Relaxed structures: Lu on CdSe(000-1)

The contact is strained to fit the semiconductor's face, in one or more orientations, and the learned potential PET-MAD chose the terminations. DFT then relaxed each cell, with the semiconductor's middle held.

A periodic cell with two interfaces (Cd28Lu40Se35), relaxed in r2SCAN:
103
Lattice="8.6923 0 0 4.3461 7.5277 0 -2.43 3.2534 43.1889" pbc="T T T"
Cd 2.173 1.255 1.332
Cd 6.519 1.255 1.332
Cd 4.346 5.019 1.332
Cd 8.692 5.019 1.332
Se 2.173 3.764 2.212
Se 6.519 3.764 2.212
Se 4.346 7.528 2.212
Se 8.692 7.528 2.212
Cd 2.173 3.764 4.877
Cd 6.519 3.764 4.877
Cd 4.346 7.528 4.877
Cd 8.692 7.528 4.877
Se 2.173 1.255 5.757
Se 6.519 1.255 5.757
Se 4.346 5.019 5.757
Se 8.692 5.019 5.757
Cd 6.454 1.23 8.431
Cd 2.086 1.327 8.375
Cd 4.36 4.968 8.423
Cd 8.734 4.972 8.433
Se 4.306 7.515 9.22
Se 6.553 3.727 9.328
Se 8.576 7.518 9.326
Se 2.212 3.762 9.386
Cd 4.977 8.004 11.757
Cd 2.703 3.082 12.032
Cd 6.591 3.712 11.989
Lu 8.195 7.562 12.026
Se 10.64 8.466 12.646
Se 9.069 5.056 12.701
Cd 4.492 5.364 12.688
Lu 10.857 6.335 14.42
Lu 1.355 1.44 14.493
Lu 4.932 2.631 14.494
Lu 7.165 5.238 14.688
Se 8.132 7.782 15.286
Se 2.511 3.726 15.437
Se 7.7 2.611 15.461
Se 4.78 6.601 15.479
Lu 9.223 4.106 17.449
Lu 3.078 2.015 17.643
Lu 3.683 5.146 17.59
Lu 4.086 8.386 17.634
Lu 6.649 6.479 17.674
Lu 9.741 7.32 17.699
Lu 6.176 3.169 17.826
Lu 1.108 2.374 20.375
Lu 1.77 5.545 20.421
Lu 4.832 6.654 20.45
Lu 4.269 3.438 20.539
Lu 7.366 4.542 20.536
Lu 7.947 7.744 20.472
Lu 11.036 8.817 20.465
Lu 2.956 2.068 23.189
Lu 9.9 7.424 23.189
Lu 4.235 8.526 23.192
Lu 0.455 4.315 23.338
Lu 3.557 5.221 23.289
Lu 6.658 6.317 23.25
Lu 6.097 3.089 23.487
Lu 8.054 7.763 25.739
Lu 1.054 2.421 25.85
Lu 4.821 6.661 25.879
Lu 4.219 3.439 26.279
Lu 7.41 4.609 26.41
Lu 11.012 8.772 26.409
Lu 1.82 5.59 26.484
Se 6.241 8.056 27.865
Lu 1.747 3.14 28.975
Lu 8.801 7.349 28.999
Lu 3.853 7.255 29.131
Lu 6.302 2.934 29.281
Se 1.897 5.567 30.319
Se 6.279 5.709 30.447
Se 8.238 9.683 30.504
Se 4.227 9.601 30.693
Lu -0.292 4.608 32.067
Lu 4.126 4.567 32.071
Lu 6.303 8.153 32.083
Cd 6.27 3.046 33.495
Cd 3.878 7.153 33.519
Cd 8.733 7.194 33.511
Cd 1.919 3.271 33.737
Se -0.268 4.545 34.765
Se 4.119 4.531 34.774
Se 6.277 8.273 34.759
Se 1.962 8.33 34.861
Cd -0.257 4.508 37.432
Cd 4.089 4.508 37.432
Cd 1.916 8.272 37.432
Cd 6.262 8.272 37.432
Se 1.916 3.253 38.312
Se 6.262 3.253 38.312
Se 4.089 7.017 38.312
Se 8.435 7.017 38.312
Cd 1.916 3.253 40.977
Cd 6.262 3.253 40.977
Cd 4.089 7.017 40.977
Cd 8.435 7.017 40.977
Se -0.257 4.508 41.857
Se 4.089 4.508 41.857
Se 1.916 8.272 41.857
Se 6.262 8.272 41.857

A periodic cell with two interfaces (Cd35Lu41Se43), relaxed in r2SCAN:
119
Lattice="-6.5192 3.7639 0 -8.6923 -7.5277 0 3.4214 2.7538 41.2048" pbc="T T T"
Cd -13.038 -2.509 1.332
Cd -8.692 -2.509 1.332
Cd -4.346 -2.509 1.332
Cd -6.519 1.255 1.332
Cd -2.173 1.255 1.332
Se -10.865 -3.764 2.212
Se -6.519 -3.764 2.212
Se -8.692 0 2.212
Se -4.346 0 2.212
Se 0 0 2.212
Cd -10.865 -3.764 4.877
Cd -6.519 -3.764 4.877
Cd -8.692 0 4.877
Cd -4.346 0 4.877
Cd 0 0 4.877
Se -13.038 -2.509 5.757
Se -8.692 -2.509 5.757
Se -4.346 -2.509 5.757
Se -6.519 1.255 5.757
Se -2.173 1.255 5.757
Cd -8.707 -2.448 8.359
Cd -4.331 -2.382 8.423
Cd -2.165 1.179 8.415
Cd -6.433 1.299 8.415
Cd -13.149 -2.524 8.457
Se -6.522 -3.707 9.171
Se -8.697 0.044 9.249
Se -10.864 -3.755 9.348
Se -0.034 -0.038 9.415
Se -4.318 0.037 9.512
Cd -7.702 -3.31 11.548
Cd -9.609 -0.837 11.654
Cd -2.693 0.754 11.934
Cd -5.306 2.058 11.889
Lu -11.189 -3.636 12.053
Se -6.871 -5.945 12.173
Cd -8.199 1.752 12.327
Lu -0.211 0.528 13.781
Lu -5.333 -4.274 14.04
Lu -8.544 -2.201 14.222
Se -5.946 -1.65 14.823
Se -11.077 -2.999 14.933
Se -9.29 0.274 15.009
Se -7.83 -4.761 15.126
Se -2.413 0.663 15.609
Se -5.707 2.565 15.63
Lu -3.868 -1.66 16.699
Lu -7.087 0.159 16.682
Lu -9.88 -4.566 16.94
Lu -13.084 -2.697 16.929
Lu -6.869 -3.135 17.483
Lu -10.106 -1.248 17.495
Lu -0.875 -0.335 17.763
Lu -4.121 1.555 17.755
Lu -5.519 -0.795 19.611
Lu -8.765 1.07 19.625
Lu -8.229 -5.493 19.766
Lu -11.47 -3.629 19.756
Lu -5.249 -4.09 20.386
Lu -8.498 -2.228 20.422
Lu -2.49 0.631 20.595
Lu -5.8 2.464 20.599
Lu -3.862 -1.719 22.536
Lu -7.177 0.073 22.58
Lu -4.442 4.808 22.622
Lu -1.131 2.99 22.737
Lu -6.745 -3.229 23.414
Lu -10.248 -1.217 23.377
Lu -0.857 -0.367 23.587
Lu -4.207 1.525 23.555
Lu -5.466 -0.842 25.433
Lu -8.826 1.081 25.377
Lu -2.912 3.87 25.474
Lu 0.524 1.958 25.692
Lu -8.565 -2.27 25.998
Lu -2.48 0.649 26.438
Lu -5.102 -4.269 26.568
Lu -5.833 2.41 26.592
Se -7.329 -0.116 27.411
Se -3.853 -1.753 27.612
Se -7.35 -3.785 28.06
Lu -1.241 3.528 28.545
Se -3.545 2.095 28.678
Lu -4.937 4.88 28.858
Se -10.956 -1.528 29.345
Lu -5.297 -0.067 29.261
Lu -9.021 0.538 29.6
Se -6.65 2.366 29.565
Lu -1.728 0.596 30.144
Cd -7.24 -1.254 31.317
Cd -0.409 2.874 31.447
Cd -3.615 -1.181 31.673
Cd -11.67 -1.157 32.105
Cd -5.438 2.857 32.344
Se -9.461 0.163 32.658
Se -3.042 3.84 32.744
Se -7.228 -3.469 32.823
Se -1.208 0.324 32.804
Se -5.462 0.305 32.869
Cd -7.444 -3.519 35.448
Cd -9.617 0.245 35.448
Cd -5.271 0.245 35.448
Cd -0.925 0.245 35.448
Cd -3.098 4.008 35.448
Se -11.79 -1.01 36.328
Se -7.444 -1.01 36.328
Se -3.098 -1.01 36.328
Se -5.271 2.754 36.328
Se -0.925 2.754 36.328
Cd -11.79 -1.01 38.993
Cd -7.444 -1.01 38.993
Cd -3.098 -1.01 38.993
Cd -5.271 2.754 38.993
Cd -0.925 2.754 38.993
Se -7.444 -3.519 39.873
Se -9.617 0.245 39.873
Se -5.271 0.245 39.873
Se -0.925 0.245 39.873
Se -3.098 4.008 39.873

A periodic cell with two interfaces (Cd20Lu21Se26), relaxed in r2SCAN:
67
Lattice="6.5192 3.7639 0 -6.5192 3.7639 0 6.2636 1.138 39.005" pbc="T T T"
Cd 2.173 1.255 1.332
Cd 0 5.019 1.332
Cd 4.346 5.018 1.332
Se -2.173 3.764 2.212
Se 2.173 3.764 2.212
Se 6.519 3.764 2.212
Cd -2.173 3.764 4.877
Cd 2.173 3.764 4.877
Cd 6.519 3.764 4.877
Se 2.173 1.255 5.757
Se 0 5.019 5.757
Se 4.346 5.018 5.757
Cd 2.258 1.231 8.39
Cd 4.278 5.051 8.423
Cd -0.049 4.943 8.465
Se 6.521 3.762 9.103
Se 2.179 3.701 9.348
Se -2.197 3.725 9.468
Cd 3.229 2.813 11.67
Cd 6.455 3.873 11.738
Cd -3.34 3.404 12.049
Se -0.063 3.56 13.354
Lu 5.122 2.246 13.927
Lu 2.297 4.733 13.887
Lu 1.355 1.35 14.219
Se 4.514 4.567 15.387
Se 0.861 6.372 15.5
Se -2.685 4.395 15.634
Lu -0.117 3.997 16.774
Lu 2.932 2.628 17.23
Lu 2.999 6.04 17.321
Lu 6.318 4.307 17.469
Lu 0.861 2.473 19.893
Lu -2.375 4.287 19.895
Lu 0.834 6.081 19.902
Lu 4.155 4.28 20.029
Lu 2.985 2.392 22.526
Lu 2.944 6.205 22.499
Lu -0.119 4.281 22.622
Lu 6.453 4.288 22.555
Lu 4.089 4.337 24.953
Lu 4.083 8.022 25.01
Lu 0.842 6.157 25.547
Lu 7.475 6.176 25.579
Se 5.819 4.347 27.109
Se -0.704 4.204 27.208
Se 2.395 4.355 27.186
Se 8.919 4.183 27.269
Lu 4.106 2.431 27.886
Lu 4.126 6.084 28.42
Cd -0.07 4.895 29.953
Cd 8.29 4.894 29.986
Se 4.108 2.498 30.543
Se 2.15 6.114 30.576
Se 6.066 6.114 30.567
Cd 4.091 2.393 33.248
Cd 1.918 6.156 33.248
Cd 6.264 6.156 33.248
Se -0.256 4.902 34.128
Se 4.091 4.902 34.128
Se 8.437 4.902 34.128
Cd -0.256 4.902 36.793
Cd 4.091 4.902 36.793
Cd 8.437 4.902 36.793
Se 4.091 2.393 37.673
Se 1.918 6.156 37.673
Se 6.264 6.156 37.673
